Relaxed structures from a DFT study of these cases:
- Sn on Ga's site near the interface of amorphous SiO2 on amorphous InGaZnO4 (model 2)
- Sn on Ga's site with added H near the interface of amorphous SiO2 on amorphous InGaZnO4 (model 2)

They can include metastable forms and reference structures, such as a clean host or a free molecule. Learned potentials proposed many of the starting structures, and made any amorphous part.

A periodic cell (Ga19In20O150Si35SnZn20, charge +1), relaxed in r2SCAN:
245
Lattice="11 0 0 0 11 0 0 0 26.7144" pbc="T T T"
In 8.414 5.793 0.1
In 10.993 9.014 0.052
Zn 9.037 1.146 0.23
O 7.001 1.452 0.154
O 3.522 9.024 0.151
O 7.254 3.952 0.547
Zn 10.739 3.504 0.602
O 6.707 6.9 0.751
Zn 5.893 0.169 0.942
O 6.781 9.472 0.906
O 9.744 10.525 0.992
Ga 2.546 10.492 1.092
Zn 2.662 7.532 1.229
O 9.725 7.781 1.279
Zn 2.37 2.522 1.704
O 3.949 6.213 1.707
O 4.234 0.03 1.776
O 9.565 2.4 1.811
O 1.448 9.148 1.815
O 1.036 4.051 2.008
O 9.086 5.311 2.108
O 1.63 0.823 2.152
In 8.48 9.206 2.247
Zn 10.573 0.692 2.435
Zn 10.701 6.551 2.359
In 7.893 3.417 2.574
In 5.714 6.636 2.594
O 3.509 3.282 3
O 1.476 6.807 2.959
In 2.817 5.207 3.182
O 6.609 1.976 3.359
Ga 4.566 10.226 3.43
O 7.463 7.615 3.453
O 8.934 10.781 3.537
O 6.746 5.042 3.645
Ga 1.651 8.561 3.633
O 3.552 8.715 3.722
In 0.036 3.556 3.752
Ga 8.487 5.965 3.836
O 6.357 10.153 3.775
Zn 4.823 2.354 4.008
Zn 1.923 0.791 4.235
O 0.167 1.598 4.259
Ga 7.365 0.635 4.414
O 9.144 4.049 4.408
O 4.418 6.206 4.448
O 10.048 6.734 4.443
O 3.859 0.584 4.472
O 0.931 9.969 4.623
Zn 10.086 0.054 5.134
O 1.523 4.598 5.075
Zn 6.888 8.65 5.106
Ga 5.733 5.102 5.323
Ga 3.722 7.656 5.487
O 8.63 1.309 5.643
O 4.582 3.588 5.617
O 1.809 7.732 5.572
O 5.029 8.953 5.994
Ga 2.759 3.568 6.098
In 0.253 6.294 6.095
O 6.653 6.707 6.117
O 8.294 9.544 6.113
O 6.171 0.928 6.216
O 2.369 1.75 6.29
In 9.021 3.211 6.394
O 7.044 4.207 6.417
In 4.31 0.005 6.468
Ga 1.091 9.439 6.462
O 10.966 10.92 6.923
O 9.555 5.279 7.133
O 3.996 6.618 7.111
Zn 6.12 2.658 7.215
Zn 7.852 0.357 7.27
Ga 7.745 5.78 7.306
O 2.689 9.845 7.269
Ga 0.862 1.444 7.379
O 10.861 2.977 7.413
Zn 5.601 7.715 7.499
O 10.875 8.287 7.458
Ga 9.063 8.822 7.575
O 2.783 4.031 7.878
O 8.014 2.246 8.126
O 1.058 6.072 8.195
Ga 2.929 5.854 8.358
O 8.211 7.381 8.354
O 4.457 0.562 8.543
Zn 10.946 4.494 8.622
Zn 3.346 2.346 8.736
O 8.374 10.104 8.791
O 5.381 3.038 8.977
O 1.642 1.373 9.054
O 7.134 5.282 9.068
O 5.406 8.65 9.095
Ga 0.651 7.787 9.238
In 3.547 9.674 9.157
O 2.595 7.689 9.603
Ga 8.604 2.673 9.791
Ga 8.699 6.174 9.82
Ga 5.664 4.604 9.888
O 3.922 5.455 9.983
O 0.508 9.544 10.043
Zn 9.847 10.565 10.009
O 9.468 4.378 10.139
O 9.973 1.504 10.153
In 5.351 1.289 10.347
O 10.315 7.048 10.253
In 7.057 8.939 10.281
Ga 0.707 2.017 10.466
O 3.631 2.398 10.789
O 1.074 3.859 10.766
O 3.5 10.559 11.028
O 7.343 2.15 11.079
O 7.845 7.099 11.188
Ga 3.617 7.199 11.195
O 6.11 10.595 11.31
Sn 2.989 4.086 11.454
O 8.74 9.735 11.521
In 1.562 10.167 11.736
O 5.758 4.683 11.753
Zn 10.586 4.723 11.884
O 5.258 7.852 11.879
O 0.915 1.155 12.059
In 9.637 7.955 12.266
O 2.928 5.865 12.368
O 2.675 8.373 12.359
In 7.629 0.389 12.452
Zn 6.919 3.383 12.657
In 6.641 6.401 12.778
In 4.395 9.696 12.77
O 10.778 6.334 12.859
O 2.723 3.466 13.343
Zn 1.406 7.17 13.289
O 0.301 9.108 13.34
O 6.173 1.839 13.46
O 8.077 4.745 13.462
O 10.373 3.521 13.573
O 9.007 0.783 13.816
In 1.006 2.151 13.831
O 8.134 7.585 13.827
O 2.418 10.618 13.791
O 5.61 10.499 14.205
In 3.404 5.127 14.369
O 5.266 6.226 14.435
Si 9.184 4.137 14.535
Si 1.144 9.94 14.498
Si 5.61 1.026 14.756
O 0.165 0.146 15.006
Si 9.522 0.039 15.125
O 2.123 6.568 15.147
O 4.152 1.573 15.221
Si 8.167 8.146 15.348
O 8.946 9.548 15.272
O 8.309 3.062 15.382
O 1.675 2.634 15.648
O 4.035 8.264 15.615
O 9.829 5.072 15.713
Si 5.304 7.26 15.725
O 6.608 8.168 15.813
O 1.478 9.014 15.772
O 6.591 1.22 16.042
Si 3.171 2.455 16.133
Si 2.529 7.841 16.096
O 3.9 4.015 16.185
O 9.169 0.825 16.48
Si 7.988 1.919 16.478
O 8.91 7.306 16.491
O 5.088 6.26 16.981
Si 9.4 5.884 17.061
Si 4.655 4.784 17.467
O 3.112 1.943 17.642
O 2.569 7.583 17.668
O 5.917 3.924 17.895
O 8.213 5.138 17.873
O 8.001 2.498 17.98
O 10.562 6.178 18.148
O 0.723 0.79 18.414
Si 7.414 3.894 18.522
O 3.615 4.861 18.668
Si 1.991 1.78 18.79
Si 2.571 7.943 19.25
O 1.381 3.2 19.256
O 9.865 9.775 19.264
O 2.992 9.473 19.523
Si 10.837 0.061 19.578
Si 10.843 6.554 19.713
O 1.113 7.544 19.791
O 2.884 1.105 19.962
O 7.396 3.923 20.13
O 3.631 7.049 20.059
Si 3.778 5.455 20.181
O 9.895 1.139 20.36
O 9.664 7.423 20.426
O 0.109 5.153 20.503
Si 9.273 8.988 20.606
Si 2.549 10.644 20.561
Si 1.237 3.992 20.664
O 5.243 5.223 20.74
O 0.95 10.546 20.652
O 2.634 4.732 21.049
O 7.681 9.05 20.963
Si 6.496 4.454 21.378
Si 9.373 0.587 21.804
O 0.959 2.86 21.784
O 9.805 9.975 21.839
O 7.751 0.537 21.905
O 3.179 10.559 22.015
O 5.893 3.227 22.241
Si 7.22 10.009 22.223
O 7.32 5.483 22.277
O 5.627 9.873 22.312
O 10.024 1.507 22.957
Si 4.403 10.623 23.042
Si 0.448 2.256 23.186
O 4.918 1.098 23.438
O 9.604 4.977 23.411
O 8.815 7.401 23.376
Si 8.252 5.88 23.535
Si 5.337 2.636 23.62
O 7.819 9.723 23.712
O 1.38 1.21 24.026
O 3.975 3.369 24.18
O 0.464 3.47 24.238
O 0.93 5.998 24.279
Si 8.859 8.669 24.384
O 3.886 9.912 24.388
Si 10.768 4.886 24.501
O 6.488 2.85 24.755
O 3.205 7.342 24.799
O 10.297 9.182 24.838
O 7.555 5.644 24.944
Si 2.05 6.363 25.388
Si 3.995 8.645 25.371
O 5.575 8.301 25.45
Si 1.215 1.255 25.652
Si 3.476 3.519 25.709
O 8.156 8.188 25.798
O 2.754 4.95 25.913
O 10.234 4.904 26.056
O 10.8 1.819 26.209
O 2.397 2.349 26.248
O 1.538 10.793 26.259
Si 6.385 2.917 26.374
Si 6.729 8.239 26.547
O 1.297 7.133 26.598
O 4.774 3.176 26.669

A periodic cell (Ga19In20O150Si35SnZn20, net moment 1 μB), relaxed in r2SCAN:
245
Lattice="11 0 0 0 11 0 0 0 26.7144" pbc="T T T"
O 6.997 1.451 0.135
In 8.421 5.803 0.115
O 3.514 9.02 0.145
In 10.991 9.008 0.052
Zn 9.032 1.136 0.226
O 7.251 3.956 0.539
Zn 10.728 3.496 0.61
O 6.705 6.91 0.745
O 6.784 9.485 0.9
Zn 5.904 0.189 0.981
O 9.743 10.515 0.984
Ga 2.541 10.491 1.093
Zn 2.654 7.528 1.233
O 9.715 7.762 1.26
Zn 2.357 2.518 1.72
O 3.949 6.21 1.695
O 4.229 0.025 1.773
O 9.541 2.384 1.785
O 1.438 9.145 1.806
O 1.025 4.038 2.009
O 1.623 0.817 2.145
O 9.082 5.301 2.106
In 8.478 9.198 2.249
Zn 10.561 0.694 2.438
Zn 10.691 6.548 2.371
In 7.887 3.41 2.574
In 5.709 6.638 2.593
O 1.478 6.806 2.94
O 3.536 3.292 2.961
In 2.823 5.206 3.183
O 6.599 1.956 3.331
O 7.464 7.61 3.446
Ga 4.56 10.221 3.431
O 8.928 10.78 3.528
O 6.737 5.036 3.638
Ga 1.644 8.557 3.633
O 3.546 8.71 3.705
In 0.045 3.57 3.781
Ga 8.479 5.954 3.841
O 6.354 10.147 3.762
Zn 4.818 2.351 4.003
Zn 1.911 0.79 4.249
O 0.153 1.597 4.24
Ga 7.354 0.632 4.416
O 9.131 4.045 4.401
O 4.417 6.207 4.441
O 10.049 6.726 4.428
O 3.854 0.583 4.466
O 0.92 9.97 4.614
Zn 10.075 0.05 5.134
O 1.536 4.603 5.065
Zn 6.886 8.644 5.105
Ga 5.727 5.1 5.323
Ga 3.717 7.655 5.485
O 8.627 1.313 5.635
O 4.577 3.584 5.603
O 1.805 7.734 5.554
O 5.027 8.951 5.981
Ga 2.758 3.566 6.1
In 0.245 6.299 6.102
O 6.651 6.707 6.111
O 8.298 9.544 6.099
O 6.171 0.928 6.202
O 2.348 1.751 6.264
In 9.014 3.215 6.397
O 7.032 4.205 6.419
In 4.31 0.003 6.465
Ga 1.084 9.441 6.458
O 10.961 10.924 6.918
O 9.545 5.281 7.131
O 3.993 6.616 7.103
Zn 6.115 2.654 7.227
Zn 7.851 0.361 7.27
Ga 7.735 5.781 7.311
O 2.686 9.841 7.255
Ga 0.857 1.448 7.376
O 10.863 2.986 7.403
O 10.872 8.284 7.449
Zn 5.594 7.717 7.5
Ga 9.06 8.822 7.569
O 2.79 4.029 7.878
O 8.013 2.248 8.123
O 1.06 6.072 8.195
Ga 2.932 5.855 8.362
O 8.203 7.388 8.356
O 4.45 0.565 8.534
Zn 10.95 4.492 8.631
Zn 3.351 2.349 8.748
O 8.379 10.11 8.782
O 1.64 1.377 9.048
O 5.382 3.031 8.991
O 7.134 5.283 9.072
O 5.404 8.665 9.089
Ga 0.657 7.788 9.238
In 3.535 9.677 9.154
O 2.6 7.687 9.601
Ga 8.601 2.679 9.79
Ga 8.701 6.176 9.822
Ga 5.664 4.602 9.897
O 3.929 5.463 9.984
O 0.534 9.551 10.032
Zn 9.867 10.56 9.989
O 9.967 1.502 10.145
O 9.464 4.381 10.144
O 10.316 7.057 10.253
In 7.064 8.939 10.275
In 5.332 1.267 10.365
Ga 0.701 2.017 10.463
O 3.619 2.394 10.8
O 1.058 3.861 10.762
O 3.517 10.575 11.028
O 7.351 2.153 11.086
O 7.854 7.103 11.196
Ga 3.624 7.203 11.192
O 6.128 10.584 11.338
Sn 2.975 4.091 11.45
O 8.767 9.741 11.513
In 1.576 10.175 11.74
O 5.763 4.685 11.765
Zn 10.582 4.722 11.889
O 5.266 7.846 11.882
O 0.898 1.153 12.058
In 9.644 7.957 12.263
In 7.681 0.409 12.42
O 2.921 5.876 12.369
O 2.688 8.388 12.362
Zn 6.908 3.378 12.663
In 6.648 6.401 12.781
In 4.427 9.7 12.757
O 10.78 6.333 12.866
O 2.712 3.476 13.348
Zn 1.411 7.178 13.279
O 0.309 9.105 13.36
O 6.197 1.815 13.472
O 8.07 4.737 13.486
O 10.37 3.512 13.586
O 9.005 0.783 13.847
In 1.017 2.149 13.83
O 8.14 7.587 13.839
O 2.409 10.645 13.8
O 5.578 10.483 14.253
In 3.411 5.141 14.356
Si 9.184 4.126 14.545
O 5.276 6.235 14.452
Si 1.148 9.948 14.509
Si 5.615 1.015 14.765
O 0.165 0.142 15.034
Si 9.525 0.035 15.148
O 4.165 1.596 15.222
O 2.127 6.577 15.153
O 8.954 9.544 15.3
O 8.314 3.059 15.409
Si 8.174 8.143 15.358
O 4.044 8.267 15.649
O 1.674 2.627 15.659
O 9.836 5.061 15.725
Si 5.313 7.264 15.742
O 6.62 8.168 15.838
O 1.494 9.03 15.789
O 6.588 1.213 16.062
Si 3.175 2.465 16.131
Si 2.533 7.845 16.103
O 3.896 4.028 16.194
O 9.167 0.816 16.507
Si 7.986 1.91 16.493
O 8.917 7.299 16.502
O 5.102 6.263 17.002
Si 9.404 5.876 17.064
Si 4.657 4.788 17.471
O 3.124 1.95 17.643
O 2.558 7.574 17.678
O 5.913 3.924 17.908
O 8.218 5.132 17.883
O 7.995 2.49 17.999
O 10.566 6.17 18.156
O 0.729 0.792 18.409
Si 7.412 3.891 18.527
O 3.617 4.864 18.676
Si 1.997 1.783 18.782
O 1.383 3.201 19.254
Si 2.567 7.941 19.253
O 9.87 9.774 19.259
O 2.99 9.472 19.523
Si 10.84 0.063 19.57
Si 10.843 6.551 19.717
O 1.11 7.545 19.803
O 2.886 1.107 19.958
O 7.396 3.928 20.137
O 3.626 7.051 20.07
Si 3.779 5.458 20.186
O 9.894 1.139 20.349
O 9.662 7.422 20.425
O 0.112 5.151 20.51
Si 9.275 8.989 20.599
O 0.95 10.551 20.649
Si 2.549 10.647 20.557
Si 1.24 3.989 20.664
O 5.243 5.232 20.749
O 7.681 9.053 20.953
O 2.635 4.729 21.054
Si 6.494 4.455 21.383
Si 9.371 0.59 21.793
O 0.96 2.851 21.777
O 9.805 9.978 21.831
O 7.749 0.539 21.888
O 3.182 10.563 22.01
O 5.885 3.223 22.234
Si 7.22 10.012 22.214
O 7.314 5.48 22.289
O 5.628 9.873 22.304
O 10.02 1.51 22.946
Si 4.404 10.622 23.04
Si 0.447 2.253 23.181
O 4.923 1.095 23.436
O 9.607 4.986 23.408
O 8.806 7.409 23.367
Si 8.253 5.886 23.541
Si 5.334 2.636 23.618
O 7.826 9.734 23.7
O 1.376 1.205 24.018
O 3.97 3.365 24.172
O 0.463 3.472 24.224
O 0.934 5.995 24.271
Si 8.859 8.675 24.38
O 3.881 9.905 24.378
Si 10.77 4.887 24.501
O 6.49 2.86 24.745
O 3.211 7.338 24.789
O 10.3 9.178 24.829
O 7.566 5.653 24.953
Si 2.053 6.362 25.382
O 5.576 8.309 25.444
Si 3.993 8.643 25.37
Si 1.214 1.251 25.648
Si 3.472 3.514 25.705
O 8.15 8.205 25.789
O 2.755 4.948 25.901
O 10.236 4.899 26.052
O 10.796 1.816 26.193
O 2.394 2.346 26.234
O 1.54 10.79 26.249
Si 6.386 2.919 26.367
Si 6.727 8.252 26.546
O 1.299 7.135 26.585
O 4.774 3.173 26.655

A periodic cell (Ga19In20O150Si35SnZn20, charge +1), relaxed in r2SCAN:
245
Lattice="11 0 0 0 11 0 0 0 26.7144" pbc="T T T"
In 0.014 9.026 0.019
In 8.471 5.842 0.118
O 3.527 9.046 0.099
Zn 9.061 1.162 0.216
O 7.028 1.496 0.169
Zn 10.775 3.511 0.585
O 7.257 4.002 0.575
O 6.73 6.936 0.732
Zn 5.917 0.198 0.921
O 6.801 9.501 0.893
O 9.766 10.533 0.972
Ga 2.567 10.502 1.058
Zn 2.7 7.551 1.203
O 9.741 7.776 1.241
O 4.26 0.026 1.75
Zn 2.396 2.523 1.703
O 3.984 6.229 1.69
O 9.602 2.41 1.798
O 1.474 9.156 1.79
O 1.073 4.059 1.995
O 1.658 0.822 2.133
O 9.135 5.325 2.109
In 8.502 9.218 2.224
Zn 10.74 6.574 2.341
Zn 10.603 0.695 2.419
In 7.936 3.435 2.569
In 5.758 6.638 2.575
O 1.513 6.82 2.946
O 3.526 3.282 3.012
In 2.853 5.218 3.157
O 6.658 1.988 3.352
O 7.506 7.628 3.439
Ga 4.613 10.23 3.405
O 8.981 10.777 3.529
O 6.796 5.06 3.649
Ga 1.686 8.578 3.606
In 0.078 3.561 3.742
O 3.588 8.721 3.688
Ga 8.534 5.982 3.834
O 6.406 10.163 3.754
Zn 4.873 2.366 3.989
Zn 1.97 0.795 4.211
O 0.208 1.6 4.237
O 3.913 0.592 4.439
Ga 7.411 0.643 4.401
O 9.188 4.061 4.398
O 4.478 6.218 4.426
O 10.094 6.76 4.434
O 0.979 9.976 4.612
Zn 10.137 0.063 5.122
O 1.57 4.609 5.054
Zn 6.941 8.665 5.096
Ga 5.784 5.126 5.329
Ga 3.768 7.672 5.445
O 8.676 1.308 5.633
O 4.639 3.596 5.603
O 1.855 7.743 5.562
Ga 2.81 3.553 6.046
O 5.064 8.973 5.952
In 0.301 6.306 6.081
O 6.732 6.745 6.14
O 8.341 9.538 6.13
O 6.216 0.938 6.208
O 2.421 1.736 6.234
In 4.349 0.039 6.447
In 9.055 3.222 6.375
O 7.083 4.236 6.428
Ga 1.153 9.436 6.452
O 0.015 10.907 6.912
O 9.62 5.29 7.108
O 4.059 6.618 7.059
Zn 6.153 2.67 7.217
Zn 7.893 0.364 7.268
Ga 0.933 1.427 7.344
O 10.923 2.955 7.33
Ga 7.816 5.803 7.317
O 2.742 9.882 7.251
Zn 5.623 7.749 7.469
O 10.95 8.293 7.496
Ga 9.149 8.852 7.585
O 2.809 4.02 7.824
O 8.04 2.269 8.095
O 1.146 6.1 8.194
Ga 3.012 5.826 8.302
O 8.368 7.396 8.44
O 4.501 0.612 8.54
Zn 0.138 4.427 8.543
Zn 3.393 2.401 8.782
O 8.453 10.124 8.798
O 1.711 1.38 9.025
O 5.405 3.033 8.99
O 5.508 8.747 9.025
O 7.172 5.328 9.061
In 3.617 9.735 9.138
Ga 0.746 7.784 9.264
O 2.682 7.792 9.566
Ga 8.644 2.698 9.752
Ga 8.772 6.138 9.839
Ga 5.697 4.62 9.858
O 4.013 5.506 9.897
O 9.533 4.385 10.046
Zn 9.94 10.561 10.014
O 10.003 1.513 10.064
O 0.561 9.501 10.1
In 7.167 8.876 10.245
In 5.343 1.286 10.404
Ga 0.733 2.049 10.41
O 10.524 6.896 10.415
O 1.174 3.903 10.455
O 3.676 2.483 10.9
O 3.594 10.664 11.021
O 7.403 2.147 11.054
Ga 3.701 7.207 11.085
O 8.003 7.047 11.26
O 6.224 10.561 11.276
Zn 10.958 5.115 11.416
O 8.846 9.682 11.527
Sn 2.988 4.157 11.55
O 5.814 4.675 11.706
O 5.381 7.823 11.693
In 1.655 10.195 11.767
O 0.81 1.095 11.949
O 2.788 5.995 12.133
In 7.785 0.421 12.314
In 9.719 7.889 12.413
O 2.836 8.504 12.36
In 4.644 9.637 12.599
Zn 6.827 3.342 12.68
In 6.684 6.343 12.784
O 0.007 6.137 13.034
O 1.953 3.635 13.14
O 6.106 1.724 13.327
Zn 1.714 7.225 13.298
O 0.322 9.009 13.383
O 8.064 4.546 13.585
In 1.079 1.824 13.868
O 8.232 7.471 13.892
O 2.059 10.867 13.906
O 10.36 3.231 13.992
O 8.651 0.526 14.067
O 5.414 6.278 14.338
O 5.214 10.528 14.287
Si 5.375 1.082 14.645
In 0.861 4.785 14.594
Si 0.947 9.927 14.612
Si 9.057 3.898 14.698
O 3.945 1.848 14.921
O 10.905 0.059 15.176
O 1.82 6.543 15.212
Si 9.282 10.841 15.346
Si 8.055 7.992 15.426
O 3.871 8.141 15.44
O 9.039 9.264 15.536
O 1.622 3.017 15.581
Si 5.243 7.264 15.575
O 8.187 2.985 15.683
O 6.494 8.305 15.686
O 9.89 4.969 15.757
O 1.44 9.037 15.841
O 6.25 1.28 16.011
Si 3.168 2.737 16.034
Si 2.432 7.779 16.095
O 3.973 4.124 16.222
Si 7.664 1.766 16.621
O 8.479 6.938 16.572
O 8.768 0.59 16.664
O 5.1 6.413 16.947
Si 9.377 5.747 17.156
O 2.992 1.919 17.404
Si 4.704 4.931 17.42
O 2.573 7.57 17.671
O 6.032 4.199 17.905
O 8.568 4.724 18.073
O 10.572 6.325 18.076
O 7.609 2.25 18.154
O 0.682 0.824 18.337
Si 1.982 1.799 18.649
Si 7.39 3.771 18.635
O 3.684 4.935 18.661
O 1.404 3.221 19.168
Si 2.595 7.965 19.242
O 9.899 9.791 19.239
Si 10.845 0.1 19.538
O 3.013 9.498 19.494
Si 10.863 6.601 19.676
O 2.93 1.134 19.78
O 1.129 7.586 19.791
O 3.643 7.091 20.087
O 7.353 3.856 20.233
Si 3.8 5.494 20.177
O 9.89 1.168 20.316
O 0.117 5.163 20.397
O 9.677 7.446 20.405
Si 2.59 10.718 20.478
Si 1.251 4.004 20.585
Si 9.297 9.016 20.581
O 0.99 10.641 20.604
O 5.232 5.254 20.813
O 7.705 9.082 20.938
O 2.628 4.753 21.001
Si 6.457 4.445 21.445
O 0.969 2.876 21.717
Si 9.39 0.618 21.768
O 9.838 10.009 21.804
O 7.77 0.567 21.881
O 3.239 10.725 21.93
Si 7.237 10.04 22.194
O 5.84 3.209 22.28
O 7.297 5.465 22.34
O 5.644 9.908 22.279
O 10.052 1.533 22.917
Si 4.415 10.647 23.011
Si 0.48 2.279 23.134
O 9.62 5 23.406
O 8.81 7.418 23.36
O 4.955 1.072 23.547
Si 8.264 5.894 23.553
Si 5.331 2.628 23.672
O 7.844 9.753 23.68
O 1.402 1.233 23.995
O 3.963 3.359 24.209
O 0.496 3.49 24.189
O 0.953 6.011 24.271
O 3.831 9.847 24.278
Si 8.874 8.693 24.357
Si 10.792 4.896 24.485
O 6.491 2.901 24.785
O 3.254 7.298 24.805
O 10.32 9.191 24.804
O 7.6 5.675 24.98
Si 4.006 8.643 25.325
Si 2.067 6.358 25.389
O 5.598 8.357 25.422
Si 1.221 1.265 25.62
Si 3.475 3.52 25.736
O 8.174 8.239 25.78
O 2.741 4.943 25.941
O 10.268 4.905 26.044
O 10.806 1.834 26.172
O 1.54 10.802 26.232
O 2.401 2.342 26.255
Si 6.396 2.96 26.403
Si 6.746 8.275 26.524
O 1.318 7.15 26.587
O 4.776 3.19 26.7

A periodic cell (Ga19In20O150Si35SnZn20, net moment 1 μB), relaxed in r2SCAN:
245
Lattice="11 0 0 0 11 0 0 0 26.7144" pbc="T T T"
In 0.022 9.027 0.017
In 8.481 5.851 0.121
O 3.53 9.052 0.088
Zn 9.065 1.158 0.21
O 7.032 1.494 0.154
Zn 10.773 3.509 0.595
O 7.26 4.006 0.566
O 6.731 6.945 0.717
O 6.82 9.515 0.884
Zn 5.936 0.214 0.959
O 9.777 10.531 0.962
Ga 2.571 10.51 1.056
Zn 2.706 7.559 1.209
O 9.745 7.77 1.225
O 4.264 0.026 1.747
Zn 2.391 2.53 1.72
O 3.996 6.237 1.679
O 9.586 2.401 1.768
O 1.476 9.163 1.78
O 1.068 4.056 1.999
O 1.661 0.826 2.123
O 9.137 5.324 2.099
In 8.515 9.22 2.227
Zn 10.743 6.575 2.345
Zn 10.601 0.709 2.421
In 7.943 3.437 2.568
In 5.766 6.649 2.573
O 1.526 6.828 2.926
O 3.564 3.304 2.971
In 2.872 5.229 3.159
O 6.659 1.982 3.326
O 7.518 7.632 3.429
Ga 4.617 10.234 3.408
O 8.985 10.792 3.517
O 6.8 5.065 3.644
Ga 1.69 8.583 3.606
O 3.593 8.725 3.671
O 6.414 10.168 3.738
In 0.102 3.586 3.779
Ga 8.54 5.982 3.834
Zn 4.879 2.374 3.984
Zn 1.971 0.803 4.221
O 0.206 1.609 4.217
O 3.92 0.602 4.433
Ga 7.411 0.652 4.403
O 9.187 4.068 4.388
O 4.489 6.231 4.418
O 10.109 6.759 4.412
O 0.978 9.989 4.6
O 1.599 4.628 5.044
Zn 10.135 0.069 5.121
Zn 6.949 8.67 5.093
Ga 5.789 5.138 5.33
Ga 3.775 7.684 5.442
O 1.863 7.759 5.541
O 8.684 1.327 5.624
O 4.648 3.605 5.586
O 5.074 8.986 5.937
Ga 2.825 3.567 6.051
In 0.305 6.329 6.085
O 6.738 6.763 6.136
O 8.365 9.547 6.1
O 6.23 0.953 6.193
O 2.416 1.753 6.205
In 4.361 0.051 6.447
In 9.056 3.242 6.378
O 7.081 4.252 6.436
Ga 1.158 9.454 6.445
O 0.025 10.928 6.904
O 9.615 5.313 7.101
O 4.065 6.628 7.051
Zn 6.162 2.68 7.232
O 2.752 9.888 7.236
Zn 7.906 0.389 7.266
Ga 0.941 1.45 7.334
O 10.942 2.986 7.301
Ga 7.814 5.823 7.325
Zn 5.622 7.768 7.472
O 10.958 8.303 7.478
Ga 9.158 8.868 7.57
O 2.842 4.034 7.826
O 8.05 2.29 8.096
O 1.153 6.111 8.186
Ga 3.022 5.846 8.307
O 8.37 7.426 8.447
O 4.511 0.628 8.531
Zn 0.13 4.447 8.54
Zn 3.42 2.418 8.793
O 8.472 10.154 8.771
O 1.732 1.398 9.006
O 5.433 3.041 9.013
O 5.511 8.774 9.023
O 7.173 5.36 9.07
In 3.609 9.756 9.137
Ga 0.757 7.799 9.261
O 2.696 7.792 9.554
Ga 8.661 2.713 9.756
Ga 8.775 6.162 9.85
Ga 5.709 4.636 9.873
O 4.024 5.518 9.905
O 10.032 1.529 10.023
O 9.539 4.406 10.038
Zn 9.979 10.575 9.978
O 0.612 9.531 10.069
In 7.192 8.901 10.221
In 5.347 1.278 10.425
Ga 0.754 2.066 10.39
O 1.182 3.922 10.441
O 10.53 6.921 10.413
O 3.679 2.491 10.908
O 3.612 10.685 11.025
O 7.454 2.158 11.089
Ga 3.694 7.227 11.088
O 8.005 7.059 11.284
O 6.261 10.562 11.292
Zn 10.97 5.143 11.399
Sn 2.993 4.181 11.537
O 8.899 9.702 11.492
O 5.826 4.688 11.725
O 5.378 7.814 11.701
In 1.667 10.216 11.776
O 0.816 1.112 11.933
O 2.754 6.023 12.12
In 7.855 0.429 12.313
In 9.697 7.904 12.431
O 2.838 8.537 12.37
In 4.684 9.643 12.58
Zn 6.82 3.338 12.685
In 6.67 6.358 12.805
O 10.984 6.14 13.037
O 1.944 3.67 13.129
O 6.126 1.708 13.341
Zn 1.692 7.258 13.286
O 0.313 8.997 13.397
O 8.03 4.513 13.671
In 1.095 1.865 13.845
O 8.223 7.468 13.942
O 10.34 3.185 13.962
O 1.964 10.917 13.959
O 8.313 0.03 14.189
O 5.08 10.546 14.31
O 5.395 6.313 14.366
Si 5.339 1.087 14.633
In 0.844 4.813 14.568
Si 0.865 9.944 14.635
Si 9.058 3.831 14.72
O 3.922 1.904 14.875
O 10.742 0.001 15.172
O 1.799 6.576 15.203
Si 8.033 7.888 15.505
O 3.848 8.184 15.464
Si 9.166 10.636 15.456
O 1.613 3.068 15.581
Si 5.212 7.299 15.601
O 8.257 2.844 15.698
O 6.489 8.305 15.746
O 9.911 4.893 15.777
O 9.104 9.059 15.804
O 1.406 9.071 15.862
O 6.176 1.294 16.024
Si 3.159 2.768 16.014
Si 2.4 7.811 16.089
O 3.99 4.134 16.236
Si 7.613 1.685 16.638
O 8.328 6.716 16.588
O 8.647 0.451 16.737
O 5.028 6.456 16.975
Si 9.371 5.649 17.174
O 2.98 1.919 17.369
Si 4.74 4.944 17.415
O 2.522 7.566 17.665
O 6.143 4.294 17.806
O 8.695 4.567 18.135
O 10.532 6.343 18.063
O 7.524 2.195 18.165
O 0.676 0.827 18.326
Si 1.983 1.8 18.621
Si 7.401 3.731 18.623
O 3.78 4.857 18.702
O 1.41 3.221 19.151
Si 2.572 7.957 19.23
O 9.908 9.788 19.237
Si 10.844 0.105 19.529
O 2.998 9.487 19.494
O 2.936 1.128 19.746
Si 10.843 6.599 19.663
O 1.113 7.577 19.799
O 3.633 7.076 20.048
O 7.282 3.844 20.214
Si 3.808 5.486 20.19
O 9.882 1.17 20.305
O 0.101 5.154 20.372
O 9.664 7.445 20.403
Si 2.591 10.723 20.463
Si 1.242 4.002 20.567
Si 9.297 9.018 20.576
O 0.991 10.662 20.601
O 5.211 5.296 20.906
O 7.705 9.091 20.93
O 2.61 4.761 20.989
Si 6.444 4.441 21.459
O 0.965 2.872 21.699
Si 9.391 0.622 21.761
O 9.84 10.013 21.797
O 7.772 0.572 21.876
O 3.251 10.743 21.91
Si 7.24 10.046 22.191
O 5.833 3.193 22.279
O 7.332 5.431 22.334
O 5.648 9.912 22.275
O 10.054 1.54 22.906
Si 4.414 10.646 23.005
Si 0.486 2.279 23.124
O 8.806 7.421 23.343
O 9.651 5.014 23.398
Si 8.286 5.89 23.548
O 4.955 1.064 23.558
Si 5.33 2.623 23.678
O 7.854 9.758 23.672
O 1.404 1.23 23.982
O 3.963 3.357 24.206
O 0.515 3.494 24.173
O 0.979 6.011 24.267
Si 8.88 8.692 24.349
O 3.817 9.831 24.253
Si 10.815 4.899 24.485
O 6.496 2.904 24.779
O 3.28 7.288 24.805
O 10.33 9.179 24.792
O 7.624 5.67 24.974
Si 4.014 8.646 25.321
Si 2.086 6.359 25.391
O 5.61 8.384 25.412
Si 1.225 1.266 25.612
Si 3.479 3.515 25.737
O 8.178 8.241 25.767
O 2.752 4.94 25.942
O 10.284 4.904 26.038
O 10.808 1.837 26.151
O 2.404 2.34 26.242
O 1.547 10.804 26.22
Si 6.404 2.96 26.4
Si 6.755 8.289 26.52
O 1.333 7.157 26.577
O 4.783 3.184 26.691
